Relaxed structures: I41/a AgTcO4(101) on P-31m Li2ZrF6(10-10)

2 cells of AgTcO4(101) on 3 of Li2ZrF6(10-10), with [1-1-1] along [1-213]; the film is strained by +4.4% and −1.2% in the plane and −1.5% along its normal. The learned potential PET-MAD placed the film on the substrate, for up to three pairs of terminations. DFT then relaxed up to 6 Å on each side of the interface, with the rest of the substrate held and the rest of the film rigid, and the same atoms of each slab alone.

The interface (20 Ag, 90 F, 30 Li, 80 O, 20 Tc and 15 Zr atoms), relaxed in r2SCAN+rVV10:
255
Lattice="4.6105 4.9053 0 -9.2211 4.9053 0 0 0 57.6" pbc="T T F"
F -5.839 3.938 6.677
F -1.228 3.938 6.677
F 3.382 3.938 6.677
F -8 5.87 6.677
F -3.39 5.87 6.677
F 1.221 5.87 6.677
Li -4.612 2.456 6.841
Li -0.001 2.456 6.841
Li -4.612 7.361 6.841
F -1.072 1.601 8.099
F -3.542 3.304 8.102
F 1.069 3.304 8.102
Zr -6.917 4.907 8.069
Zr -2.307 4.907 8.069
Zr 2.304 4.907 8.069
F -5.682 6.506 8.099
F -1.072 6.506 8.099
F -3.542 8.21 8.102
F -5.737 4.094 9.511
F -1.127 4.094 9.511
F 3.484 4.094 9.511
F -8.097 5.714 9.511
F -3.486 5.714 9.511
F 1.124 5.714 9.511
Li -4.611 2.457 9.569
Li -0.001 2.457 9.569
Li -4.611 7.362 9.569
F -1.122 1.637 10.959
F -3.489 3.268 10.958
F 1.121 3.268 10.958
Li -4.612 4.905 10.951
Li -0.001 4.905 10.951
Li 4.609 4.905 10.951
F -5.732 6.542 10.959
F -1.122 6.542 10.959
F -3.489 8.173 10.958
Zr -2.305 2.453 12.383
Zr 2.305 2.453 12.383
F -5.725 4.089 12.383
F -1.115 4.089 12.383
F 3.496 4.089 12.383
F -8.106 5.722 12.383
F -3.496 5.722 12.383
F 1.115 5.722 12.383
Zr -2.305 7.358 12.383
Li 0 0 13.799
F -1.115 1.635 13.8
F -3.496 3.271 13.8
F 1.115 3.271 13.8
Li -4.61 4.905 13.799
Li 0 4.905 13.799
F -5.725 6.54 13.8
F -1.115 6.54 13.8
F -3.496 8.176 13.8
Li -4.611 2.453 15.215
Li 0 2.453 15.215
F -5.725 4.087 15.214
F -1.115 4.087 15.214
F 3.496 4.087 15.214
F -8.106 5.723 15.214
F -3.496 5.723 15.214
F 1.115 5.723 15.214
Li -4.611 7.358 15.215
F -1.115 1.636 16.631
F -3.496 3.269 16.631
F 1.115 3.269 16.631
Zr -6.916 4.905 16.631
Zr -2.305 4.905 16.631
Zr 2.305 4.905 16.631
F -5.725 6.542 16.631
F -1.115 6.542 16.631
F -3.496 8.174 16.631
Li -4.61 2.453 18.047
Li 0 2.453 18.047
F -5.725 4.087 18.048
F -1.115 4.087 18.048
F 3.496 4.087 18.048
F -8.106 5.723 18.048
F -3.496 5.723 18.048
F 1.115 5.723 18.048
Li -4.611 7.358 18.047
Li 0 0 19.463
F -1.115 1.635 19.462
F -3.496 3.271 19.462
F 1.115 3.271 19.462
Li -4.61 4.905 19.463
Li 0 4.905 19.463
F -5.725 6.54 19.462
F -1.115 6.54 19.462
F -3.496 8.176 19.462
Zr -2.305 2.453 20.879
Zr 2.305 2.453 20.879
F -5.725 4.089 20.879
F -1.115 4.089 20.879
F 3.496 4.089 20.879
F -8.106 5.722 20.879
F -3.496 5.722 20.879
F 1.115 5.722 20.879
Zr -2.305 7.358 20.879
Li 0.006 0.01 22.314
F -1.118 1.649 22.306
F -3.494 3.271 22.296
F 1.128 3.261 22.31
Li -4.645 4.902 22.301
Li 0.025 4.899 22.307
F -5.732 6.547 22.296
F -1.126 6.535 22.309
F -3.496 8.172 22.294
Li 0.023 2.441 23.738
Li -4.614 2.458 23.714
F -5.766 4.09 23.71
F -1.088 4.085 23.733
F 3.505 4.098 23.737
F -8.093 5.723 23.746
F -3.527 5.744 23.71
F 1.154 5.705 23.738
Li -4.635 7.381 23.695
F -3.495 3.281 25.095
Zr -2.32 4.925 25.095
F -5.716 6.535 25.148
F -1.034 1.594 25.213
F 1.09 3.303 25.22
Zr -6.916 4.897 25.189
Zr 2.325 4.909 25.185
F -1.053 6.496 25.186
F -3.498 8.164 25.189
F -5.644 4.059 26.443
Li -4.578 7.237 26.441
Li -4.533 2.462 26.502
Li 0.012 2.508 26.551
F -1.358 3.962 26.58
F 3.476 3.958 26.571
F -3.363 5.786 26.586
F 1.252 5.841 26.558
F -8.009 5.757 26.651
O 0.258 3.132 28.435
O -2.539 8.093 28.453
O -4.435 2.613 28.581
Ag -2.567 3.997 28.696
Ag -4.696 9.079 28.755
O -6.312 7.461 29.044
O -4.61 5.319 29.344
O 2.315 5.337 29.307
Tc -1.315 7.461 29.466
Tc 1.303 2.536 29.648
O -1.647 5.794 29.797
O -8.375 5.803 29.976
O -1.616 2.769 30.556
O -3.886 7.608 30.692
Tc 2.358 6.088 30.839
Tc -4.551 6.029 30.895
O -5.804 3.413 30.955
O 1.162 3.455 31.104
O 0.768 6.255 31.505
O -6.116 6.186 31.623
O -3.51 5.057 31.889
O 3.392 5.147 31.863
Ag -0.999 4.631 32.004
Ag -7.931 4.601 32.076
Ag -4.376 3.154 33.156
Ag 2.558 3.177 33.185
O -1.856 2.591 33.302
O -4.173 7.501 33.323
O 0.76 1.599 33.677
O -1.545 6.504 33.677
O -6.555 4.37 34.04
O 0.36 4.37 34.04
Tc -0.818 1.716 34.37
Tc -3.123 6.621 34.37
O -3.684 5.014 34.65
O 3.232 5.014 34.65
O -5.978 6.794 35.281
O 0.938 6.794 35.281
Tc -6.539 5.186 35.556
Tc 0.377 5.186 35.556
O -0.802 2.535 35.884
O -3.107 7.44 35.884
O -8.117 5.311 36.249
O -1.201 5.311 36.249
O -5.491 4.295 36.6
O 1.425 4.295 36.6
Ag -3.015 3.747 36.713
Ag -5.321 8.652 36.713
Ag 0.588 2.309 37.899
Ag -1.717 7.215 37.899
O -6.165 6.663 38.011
O 0.75 6.663 38.011
O -1.229 0.752 38.36
O -3.534 5.657 38.36
O -1.628 3.524 38.723
O -3.934 8.429 38.723
Tc -5.112 5.775 39.053
Tc 1.804 5.775 39.053
O -5.672 4.168 39.333
O 1.243 4.168 39.333
O -7.966 5.947 39.964
O -1.051 5.947 39.964
Tc -1.612 4.34 40.239
Tc -3.917 9.245 40.239
O -2.791 1.689 40.567
O -5.096 6.594 40.567
O -3.189 4.465 40.932
O 3.726 4.465 40.932
O -0.564 3.449 41.283
O -2.869 8.354 41.283
Ag -5.004 2.901 41.395
Ag 1.912 2.901 41.395
Ag -1.401 1.463 42.582
Ag -3.706 6.368 42.582
O -8.154 5.816 42.694
O -1.238 5.816 42.694
O -5.523 4.811 43.043
O 1.393 4.811 43.043
O -3.617 2.677 43.406
O -5.922 7.583 43.406
Tc -7.1 4.929 43.736
Tc -0.185 4.929 43.736
O -0.745 3.321 44.016
O -3.051 8.226 44.016
O -3.039 5.101 44.646
O 3.876 5.101 44.646
Tc -3.601 3.494 44.922
Tc -5.906 8.399 44.922
O -7.085 5.748 45.25
O -0.169 5.748 45.25
O -5.178 3.619 45.615
O 1.738 3.618 45.615
O -2.565 2.622 45.984
O -4.87 7.527 45.984
Ag -0.024 2.03 46.154
Ag -2.329 6.935 46.154
Ag -5.704 5.434 47.287
Ag 1.211 5.434 47.287
O -3.197 5.034 47.461
O 3.718 5.034 47.461
O -0.585 3.864 47.74
O -2.891 8.769 47.74
O 1.381 1.721 48.311
O -0.924 6.626 48.311
Tc -2.161 4.037 48.434
Tc -4.466 8.942 48.434
O -2.83 2.454 48.635
O -5.135 7.36 48.635
O -5.098 4.193 49.585
O 1.818 4.193 49.585
Tc 1.416 2.525 49.841
Tc -0.889 7.431 49.841
O -2.085 4.696 50.002
O -4.39 9.601 50.002
Ag -1.987 1.206 50.475
Ag -4.292 6.111 50.475
O -0.135 2.479 50.582
O -2.44 7.384 50.582
O -6.649 6.723 50.882
O 0.267 6.723 50.882

The strained slab of I41/a AgTcO4(101) alone (20 Ag, 80 O and 20 Tc atoms), relaxed in r2SCAN+rVV10:
120
Lattice="4.6105 4.9053 0 -9.2211 4.9053 0 0 0 35.84" pbc="T T F"
O -0.041 3.428 6.705
O -2.346 8.333 6.705
O -4.251 2.754 7.009
O -6.556 7.66 7.009
Ag -2.396 4.026 7.088
Ag -4.702 8.931 7.088
O -4.629 5.438 7.58
O 2.287 5.438 7.58
Tc 1.11 2.706 7.745
Tc -1.195 7.611 7.745
O 0.699 1.038 7.987
O -1.606 5.944 7.987
O -1.568 2.777 8.944
O -3.874 7.682 8.944
Tc -2.236 1.192 9.147
Tc -4.541 6.097 9.147
O -5.772 3.498 9.281
O 1.143 3.498 9.281
O -6.119 6.263 9.841
O 0.797 6.263 9.841
O -3.491 5.101 10.11
O 3.424 5.101 10.11
Ag -7.908 4.686 10.295
Ag -0.993 4.686 10.295
Ag -4.36 3.195 11.434
Ag 2.556 3.195 11.434
O -1.838 2.593 11.587
O -4.143 7.498 11.587
O 0.787 1.609 11.953
O -1.518 6.514 11.953
O -6.528 4.38 12.315
O 0.387 4.38 12.315
Tc -0.791 1.726 12.646
Tc -3.096 6.632 12.646
O -3.657 5.024 12.926
O 3.259 5.024 12.926
O -5.951 6.804 13.556
O 0.965 6.804 13.556
Tc -6.512 5.197 13.831
Tc 0.404 5.197 13.831
O -0.775 2.545 14.16
O -3.08 7.45 14.16
O -8.089 5.322 14.524
O -1.174 5.322 14.524
O -5.464 4.305 14.876
O 1.452 4.305 14.876
Ag -2.988 3.757 14.988
Ag -5.293 8.662 14.988
Ag 0.615 2.32 16.174
Ag -1.69 7.225 16.174
O -6.138 6.673 16.287
O 0.777 6.673 16.287
O -1.202 0.763 16.636
O -3.507 5.668 16.636
O -1.601 3.534 16.998
O -3.907 8.439 16.998
Tc -5.085 5.785 17.329
Tc 1.831 5.785 17.329
O -5.645 4.178 17.609
O 1.27 4.178 17.609
O -7.939 5.958 18.239
O -1.023 5.958 18.239
Tc -1.585 4.35 18.514
Tc -3.89 9.256 18.514
O -2.764 1.699 18.843
O -5.069 6.604 18.843
O -3.162 4.475 19.207
O 3.753 4.475 19.207
O -0.537 3.459 19.559
O -2.842 8.364 19.559
Ag -4.977 2.911 19.671
Ag 1.939 2.911 19.671
Ag -1.374 1.474 20.857
Ag -3.679 6.379 20.857
O -8.127 5.827 20.97
O -1.211 5.827 20.97
O -5.496 4.822 21.319
O 1.42 4.822 21.319
O -3.59 2.688 21.681
O -5.895 7.593 21.681
Tc -7.073 4.939 22.012
Tc -0.158 4.939 22.012
O -0.718 3.332 22.292
O -3.024 8.237 22.292
O -3.012 5.111 22.922
O 3.903 5.111 22.922
Tc -3.574 3.504 23.197
Tc -5.879 8.409 23.197
O -7.058 5.758 23.526
O -0.142 5.758 23.526
O -5.151 3.629 23.89
O 1.765 3.629 23.89
O -2.538 2.632 24.26
O -4.843 7.537 24.26
Ag 0.003 2.04 24.43
Ag -2.302 6.945 24.43
Ag -5.677 5.444 25.563
Ag 1.238 5.444 25.563
O -3.17 5.044 25.736
O 3.745 5.044 25.736
O -0.558 3.874 26.015
O -2.864 8.779 26.015
O 1.408 1.731 26.587
O -0.897 6.636 26.587
Tc -2.134 4.047 26.709
Tc -4.439 8.952 26.709
O -2.803 2.465 26.91
O -5.108 7.37 26.91
O -5.071 4.203 27.86
O 1.845 4.203 27.86
Tc 1.444 2.535 28.116
Tc -0.862 7.441 28.116
O -2.057 4.706 28.278
O -4.363 9.611 28.278
Ag -1.96 1.216 28.751
Ag -4.265 6.122 28.751
O -0.108 2.489 28.858
O -2.413 7.394 28.858
O -6.622 6.734 29.158
O 0.294 6.734 29.158

The interface (20 Ag, 90 F, 30 Li, 80 O, 20 Tc and 15 Zr atoms), relaxed in r2SCAN+rVV10:
255
Lattice="4.6105 4.9053 0 -9.2211 4.9053 0 0 0 60.48" pbc="T T F"
F -5.839 3.938 6.802
F -1.228 3.938 6.802
F 3.382 3.938 6.802
F -8 5.87 6.802
F -3.39 5.87 6.802
F 1.221 5.87 6.802
Li -4.612 2.456 6.966
Li -0.001 2.456 6.966
Li -4.612 7.361 6.966
F -1.072 1.601 8.224
F -3.542 3.304 8.227
F 1.069 3.304 8.227
Zr -6.917 4.907 8.194
Zr -2.307 4.907 8.194
Zr 2.304 4.907 8.194
F -5.682 6.506 8.224
F -1.072 6.506 8.224
F -3.542 8.21 8.227
F -5.737 4.094 9.636
F -1.127 4.094 9.636
F 3.484 4.094 9.636
F -8.097 5.714 9.636
F -3.486 5.714 9.636
F 1.124 5.714 9.636
Li -4.611 2.457 9.694
Li -0.001 2.457 9.694
Li -4.611 7.362 9.694
F -1.122 1.637 11.084
F -3.489 3.268 11.083
F 1.121 3.268 11.083
Li -4.612 4.905 11.076
Li -0.001 4.905 11.076
Li 4.609 4.905 11.076
F -5.732 6.542 11.084
F -1.122 6.542 11.084
F -3.489 8.173 11.083
Zr -2.305 2.453 12.508
Zr 2.305 2.453 12.508
F -5.725 4.089 12.508
F -1.115 4.089 12.508
F 3.496 4.089 12.508
F -8.106 5.722 12.508
F -3.496 5.722 12.508
F 1.115 5.722 12.508
Zr -2.305 7.358 12.508
Li 0 0 13.924
F -1.115 1.635 13.925
F -3.496 3.271 13.925
F 1.115 3.271 13.925
Li -4.61 4.905 13.924
Li 0 4.905 13.924
F -5.725 6.54 13.925
F -1.115 6.54 13.925
F -3.496 8.176 13.925
Li -4.611 2.453 15.34
Li 0 2.453 15.34
F -5.725 4.087 15.339
F -1.115 4.087 15.339
F 3.496 4.087 15.339
F -8.106 5.723 15.339
F -3.496 5.723 15.339
F 1.115 5.723 15.339
Li -4.611 7.358 15.34
F -1.115 1.636 16.756
F -3.496 3.269 16.756
F 1.115 3.269 16.756
Zr -6.916 4.905 16.756
Zr -2.305 4.905 16.756
Zr 2.305 4.905 16.756
F -5.725 6.542 16.756
F -1.115 6.542 16.756
F -3.496 8.174 16.756
Li -4.61 2.453 18.172
Li 0 2.453 18.172
F -5.725 4.087 18.173
F -1.115 4.087 18.173
F 3.496 4.087 18.173
F -8.106 5.723 18.173
F -3.496 5.723 18.173
F 1.115 5.723 18.173
Li -4.611 7.358 18.172
Li 0 0 19.588
F -1.115 1.635 19.587
F -3.496 3.271 19.587
F 1.115 3.271 19.587
Li -4.61 4.905 19.588
Li 0 4.905 19.588
F -5.725 6.54 19.587
F -1.115 6.54 19.587
F -3.496 8.176 19.587
Zr -2.305 2.453 21.004
Zr 2.305 2.453 21.004
F -5.725 4.089 21.004
F -1.115 4.089 21.004
F 3.496 4.089 21.004
F -8.106 5.722 21.004
F -3.496 5.722 21.004
F 1.115 5.722 21.004
Zr -2.305 7.358 21.004
F -1.114 1.635 22.42
F -3.491 3.27 22.424
F 1.114 3.267 22.42
Li -0.016 4.912 22.433
F -5.731 6.538 22.426
F -1.125 6.55 22.43
F -3.487 8.163 22.432
Li -4.596 9.799 22.437
Li -4.61 4.904 22.453
Li 0.002 2.448 23.799
Li -4.622 2.46 23.835
F 3.491 4.069 23.827
F 1.113 5.739 23.821
Li -4.604 7.345 23.837
F -5.742 4.097 23.901
F -1.117 4.098 23.884
F -8.101 5.699 23.894
F -3.475 5.707 23.901
F -1.1 1.623 25.246
F 1.099 3.275 25.241
Zr 2.298 4.906 25.24
F -3.527 3.293 25.291
Zr -6.925 4.897 25.346
Zr -2.292 4.895 25.339
F -5.69 6.5 25.304
F -1.073 6.507 25.311
F -3.542 8.196 25.315
Li 0.005 2.442 26.484
Li -4.567 2.448 26.592
Li -4.637 7.333 26.585
F -1.193 3.932 26.734
F 3.424 4.059 26.652
F 1.171 5.742 26.657
F -3.366 5.831 26.745
F -8.005 5.879 26.737
F -5.865 3.945 26.757
O -3.501 2.942 28.307
O -5.362 7.182 28.51
O -4.654 9.678 29.57
O -2.36 5.044 29.675
Tc -3.116 3.513 29.839
Tc -5.299 8.129 29.902
O -2.051 2.362 30.617
O 2.313 3.348 30.576
O -4.63 3.607 30.71
Ag 0.443 1.824 30.928
Ag -1.769 6.848 31.001
O -4.238 7.266 30.994
Ag 1.907 5.294 32.105
O -2.528 4.728 32.325
O 4.352 4.768 32.325
Ag -5.033 5.338 32.274
O 0.089 3.744 32.536
O -6.853 3.762 32.614
O -7.242 6.515 32.994
O -0.324 6.505 32.993
Tc -1.456 3.828 33.319
Tc -3.809 8.765 33.345
O -2.028 2.211 33.543
O -4.371 7.163 33.675
O -4.303 3.987 34.271
O 2.596 3.998 34.27
Tc 2.026 2.39 34.53
Tc -0.28 7.29 34.529
O -1.386 4.61 34.854
O -8.333 4.669 34.864
O 0.447 2.506 35.224
O -1.858 7.411 35.224
O -6.148 6.395 35.576
O 0.767 6.395 35.576
Ag -1.368 0.941 35.688
Ag -3.673 5.847 35.688
Ag -6.986 4.409 36.875
Ag -0.07 4.409 36.875
O -4.518 3.857 36.987
O 2.398 3.857 36.987
O -1.886 2.852 37.336
O -4.192 7.757 37.336
O 0.019 0.718 37.698
O -2.286 5.623 37.698
Tc -3.464 2.969 38.029
Tc -5.769 7.875 38.029
O -6.33 6.267 38.309
O 0.586 6.267 38.309
O 0.597 3.142 38.939
O -1.708 8.047 38.939
Tc 0.036 1.534 39.214
Tc -2.269 6.44 39.214
O -3.448 3.788 39.543
O 3.467 3.788 39.543
O -1.542 1.659 39.907
O -3.847 6.564 39.907
O -8.137 5.548 40.259
O -1.221 5.548 40.259
Ag -5.662 5 40.371
Ag 1.254 5 40.371
Ag -2.058 3.563 41.558
Ag -4.364 8.468 41.558
O 0.409 3.011 41.67
O -1.896 7.916 41.67
O -6.18 6.911 42.019
O 0.736 6.911 42.019
O -4.275 4.777 42.381
O 2.641 4.777 42.381
Tc 1.463 2.123 42.712
Tc -0.842 7.028 42.712
O -8.319 5.421 42.992
O -1.403 5.421 42.992
O -1.392 2.296 43.622
O -3.697 7.201 43.622
Tc -4.258 5.593 43.897
Tc 2.658 5.593 43.897
O -5.437 2.942 44.226
O 1.479 2.942 44.226
O -5.836 5.718 44.59
O 1.08 5.718 44.59
O -3.21 4.702 44.942
O 3.706 4.702 44.942
Ag -7.65 4.154 45.054
Ag -0.735 4.154 45.054
Ag -4.047 2.716 46.241
Ag -6.352 7.622 46.241
O -1.579 2.164 46.353
O -3.885 7.07 46.353
O 1.052 1.159 46.702
O -1.253 6.065 46.702
O -6.263 3.931 47.064
O 0.652 3.931 47.064
Tc -0.523 1.277 47.401
Tc -2.829 6.183 47.401
O -3.391 4.577 47.681
O 3.524 4.577 47.681
O -5.651 6.329 48.352
O 1.265 6.329 48.352
Tc -6.213 4.715 48.599
Tc 0.702 4.715 48.599
O -0.472 2.074 48.929
O -2.777 6.979 48.929
O -7.77 4.816 49.349
O -0.854 4.816 49.349
O -5.165 3.815 49.622
O 1.751 3.815 49.622
Ag -2.677 3.275 49.778
Ag -4.982 8.18 49.778
Ag 1.028 1.778 50.959
Ag -1.277 6.683 50.959
O -5.709 6.245 51.187
O 1.206 6.245 51.187
O -3.091 5.105 51.367
O 3.825 5.105 51.367
Tc -4.662 5.21 52.13
Tc 2.254 5.21 52.13
O -5.36 3.654 52.334
O 1.556 3.654 52.334
O -4.473 5.919 53.637
O 2.443 5.919 53.637

The strained slab of I41/a AgTcO4(101) alone (20 Ag, 80 O and 20 Tc atoms), relaxed in r2SCAN+rVV10:
120
Lattice="4.6105 4.9053 0 -9.2211 4.9053 0 0 0 38.4" pbc="T T F"
O -3.255 2.708 6.559
O -5.558 7.614 6.559
O -0.008 0.037 7.867
O -2.314 4.941 7.869
Tc -3.033 3.392 8.073
Tc -5.337 8.298 8.072
O -4.605 3.505 8.84
O 2.312 3.504 8.839
O -1.986 2.331 8.991
O -4.29 7.237 8.99
Ag 0.503 1.892 9.219
Ag -1.803 6.798 9.219
Ag -5.006 5.314 10.405
Ag 1.909 5.313 10.405
O -2.533 4.737 10.559
O 4.382 4.737 10.559
O -6.829 3.751 10.806
O 0.087 3.751 10.806
O -7.228 6.509 11.234
O -0.312 6.509 11.234
Tc -1.467 3.84 11.568
Tc -3.772 8.746 11.569
O -2.032 2.226 11.826
O -4.338 7.132 11.827
O -4.293 3.993 12.506
O 2.622 3.993 12.506
Tc 2.045 2.389 12.768
Tc -0.26 7.294 12.768
O -8.308 4.631 13.099
O -1.391 4.631 13.098
O 0.467 2.508 13.466
O -1.838 7.414 13.466
O -6.129 6.397 13.817
O 0.787 6.397 13.817
Ag -1.348 0.944 13.93
Ag -3.653 5.849 13.93
Ag -6.966 4.412 15.116
Ag -0.05 4.412 15.116
O -4.498 3.86 15.228
O 2.418 3.86 15.228
O -1.866 2.855 15.577
O -4.172 7.76 15.577
O 0.039 0.721 15.94
O -2.266 5.626 15.94
Tc -3.444 2.972 16.27
Tc -5.749 7.877 16.27
O -6.31 6.27 16.55
O 0.606 6.27 16.55
O 0.617 3.145 17.18
O -1.688 8.05 17.18
Tc 0.056 1.537 17.456
Tc -2.25 6.442 17.456
O -3.429 3.791 17.784
O 3.487 3.791 17.784
O -1.522 1.662 18.148
O -3.827 6.567 18.148
O -8.117 5.551 18.5
O -1.201 5.551 18.5
Ag -5.642 5.003 18.612
Ag 1.274 5.003 18.612
Ag -2.039 3.566 19.799
Ag -4.344 8.471 19.799
O 0.429 3.014 19.911
O -1.876 7.919 19.911
O -6.16 6.914 20.26
O 0.755 6.914 20.26
O -4.255 4.78 20.623
O 2.661 4.78 20.623
Tc 1.483 2.126 20.953
Tc -0.822 7.031 20.953
O -8.299 5.424 21.233
O -1.383 5.424 21.233
O -1.372 2.298 21.863
O -3.677 7.204 21.863
Tc -4.238 5.596 22.138
Tc 2.677 5.596 22.138
O -5.417 2.945 22.467
O 1.498 2.945 22.467
O -5.816 5.721 22.831
O 1.1 5.721 22.831
O -3.19 4.705 23.183
O 3.726 4.705 23.183
Ag -7.63 4.157 23.295
Ag -0.715 4.157 23.295
Ag -4.027 2.719 24.482
Ag -6.333 7.625 24.482
O -1.559 2.167 24.594
O -3.865 7.072 24.594
O 1.072 1.162 24.943
O -1.233 6.067 24.943
O -6.243 3.933 25.306
O 0.672 3.933 25.306
Tc -0.504 1.28 25.642
Tc -2.809 6.185 25.642
O -3.372 4.58 25.922
O 3.544 4.58 25.922
O -5.631 6.332 26.593
O 1.285 6.332 26.593
Tc -6.193 4.718 26.84
Tc 0.722 4.718 26.84
O -0.452 2.076 27.171
O -2.758 6.982 27.171
O -7.75 4.819 27.591
O -0.835 4.819 27.591
O -5.145 3.818 27.863
O 1.771 3.818 27.863
Ag -2.657 3.277 28.02
Ag -4.963 8.182 28.02
Ag 1.048 1.781 29.201
Ag -1.257 6.686 29.201
O -5.69 6.248 29.429
O 1.226 6.248 29.429
O -3.071 5.107 29.608
O 3.845 5.107 29.608
Tc -4.642 5.213 30.371
Tc 2.273 5.213 30.371
O -5.34 3.657 30.575
O 1.576 3.657 30.575
O -4.453 5.922 31.878
O 2.463 5.922 31.878
